Relaxed structures: Ibam Ba2ZnSb2(110) on P-3m1 La2O3(0001)

2 cells of Ba2ZnSb2(110) on 8 of La2O3(0001), with [001] along [1-100]; the film is strained by −1.3% and −2.5% in the plane and +1.5% along its normal. The learned potential PET-MAD placed the film on the substrate, for up to three pairs of terminations. DFT then relaxed up to 6 Å on each side of the interface, with the rest of the substrate held and the rest of the film rigid, and the same atoms of each slab alone.

The strained slab of Ibam Ba2ZnSb2(110) alone (32 Ba, 32 Sb and 16 Zn atoms), relaxed in r2SCAN+rVV10:
80
Lattice="0 6.7967 0 -15.6964 0 0 0 0 38.4" pbc="T T F"
Ba -13.219 0.981 6.826
Ba -5.373 4.378 6.826
Sb -5.34 0.979 7.407
Sb -13.187 4.378 7.407
Ba -8.693 0.979 8.439
Ba -0.845 4.378 8.437
Sb -0.224 0.98 8.807
Sb -8.073 4.378 8.809
Zn -6.052 2.638 9.476
Zn -13.9 2.72 9.476
Zn -13.9 6.037 9.475
Zn -6.051 6.118 9.477
Sb -11.834 0.979 10.051
Sb -3.985 4.377 10.05
Ba -3.339 0.979 10.426
Ba -11.188 4.377 10.427
Sb -6.798 0.98 11.514
Sb -14.647 4.379 11.513
Ba -14.687 0.98 12.245
Ba -6.839 4.378 12.245
Ba -9.954 0.981 13.119
Ba -2.106 4.38 13.119
Sb -2.155 0.969 13.886
Sb -10.003 4.367 13.886
Ba -5.559 0.98 14.89
Ba -13.407 4.379 14.89
Sb -12.747 1.006 15.304
Sb -4.899 4.405 15.304
Zn -2.868 2.677 15.936
Zn -10.716 6.075 15.936
Zn -10.697 2.687 15.95
Zn -2.849 6.085 15.95
Sb -8.668 0.955 16.58
Sb -0.82 4.353 16.58
Ba -0.163 0.984 16.998
Ba -8.011 4.382 16.998
Sb -3.57 0.993 17.998
Sb -11.419 4.392 17.998
Ba -11.464 0.98 18.764
Ba -3.616 4.378 18.764
Ba -6.732 0.981 19.638
Ba -14.58 4.38 19.638
Sb -14.628 0.969 20.405
Sb -6.78 4.367 20.405
Ba -2.336 0.98 21.409
Ba -10.184 4.379 21.409
Sb -9.524 1.006 21.824
Sb -1.676 4.405 21.824
Zn -15.341 2.677 22.455
Zn -7.474 2.687 22.47
Zn -15.322 6.085 22.47
Zn -7.493 6.075 22.455
Sb -5.445 0.955 23.099
Sb -13.293 4.353 23.099
Ba -12.637 0.984 23.518
Ba -4.789 4.382 23.518
Sb -0.347 0.993 24.518
Sb -8.196 4.392 24.518
Ba -8.242 0.98 25.284
Ba -0.393 4.378 25.284
Ba -3.509 0.981 26.158
Ba -11.357 4.38 26.158
Sb -11.404 0.98 26.892
Sb -3.556 4.378 26.892
Ba -14.876 0.981 27.959
Ba -7.028 4.379 27.959
Sb -6.343 0.982 28.348
Sb -14.192 4.38 28.348
Zn -12.14 2.629 28.914
Zn -4.291 2.729 28.913
Zn -4.292 6.027 28.914
Zn -12.139 6.127 28.913
Sb -2.281 0.979 29.594
Sb -10.129 4.378 29.594
Ba -9.476 0.983 29.963
Ba -1.628 4.381 29.963
Sb -12.851 0.977 30.992
Sb -5.002 4.376 30.992
Ba -4.965 0.977 31.578
Ba -12.813 4.375 31.578
